Relaxed crystal structures

Li2H2SeS (Pmc21), relaxed in r2SCAN:
{"group": "Pmc2_1", "cell": {"a": 6.239, "b": 4.124, "c": 7.956}, "sites": [["Li", "4c", 0.2575, 0.0034, 0], ["H", "2a", 0, 0.4988, 0.3039], ["H", "2b", 0.5, 0.3566, 0.7474], ["Se", "2a", 0, 0.4961, 0.488], ["S", "2b", 0.5, 0.0305, 0.7491]]}

LiHS (Cmc21), relaxed in r2SCAN:
{"group": "Cmc2_1", "cell": {"a": 4.525, "b": 6.488, "c": 6.231}, "sites": [["Li", "4a", 0, 0.268, 0.378], ["S", "4a", 0, 0.3618, -0.0069], ["H", "4a", 0, 0.2167, -0.162]]}

LiHS (Fdd2), relaxed in r2SCAN:
{"group": "Fdd2", "cell": {"a": 8.585, "b": 8.202, "c": 11.048}, "sites": [["Li", "8a", 0, 0, -0.01], ["Li", "8a", 0, 0, 0.2486], ["S", "16b", 0.2397, 0.0032, 0.1216], ["H", "16b", 0.2733, -0.1022, 0.2116]]}

Li2H4S3 (C2), relaxed in r2SCAN:
{"group": "I2", "cell": {"a": 4.25, "b": 6.028, "c": 11.939, "beta": 104.56}, "sites": [["Li", "4c", -0.0461, 0.73, 0.1882], ["S", "2a", 0, -0.0511, 0], ["S", "4c", 0.4469, 0.5373, 0.1749], ["H", "4c", 0.2159, 0.1032, 0.0533], ["H", "4c", 0.3621, 0.4595, 0.0662]]}

LiHS (C2), relaxed in r2SCAN:
{"group": "I2", "cell": {"a": 6.114, "b": 5.162, "c": 12.103, "beta": 90.16}, "sites": [["Li", "2a", 0, 0.5, 0], ["Li", "2b", 0.5, 0.4828, 0], ["Li", "4c", 0.0001, 0.5056, 0.2557], ["S", "4c", 0.2501, 0.2714, 0.1314], ["S", "4c", 0.736, 0.7248, 0.1287], ["H", "4c", 0.1572, 0.0451, 0.1029], ["H", "4c", 0.7946, 0.946, 0.0783]]}

KLi2H3S3 (Cm), relaxed in r2SCAN:
{"group": "Im", "cell": {"a": 4.289, "b": 11.304, "c": 6.92, "beta": 91.4}, "sites": [["K", "2a", 0, 0, 0.5], ["S", "2a", 0.0333, 0, 0.0429], ["H", "2a", 0.3425, 0, 0.0812], ["Li", "4b", 0.0179, 0.1997, 0.9031], ["S", "4b", 0.514, 0.1987, 0.7157], ["H", "4b", 0.5066, 0.084, 0.7661]]}
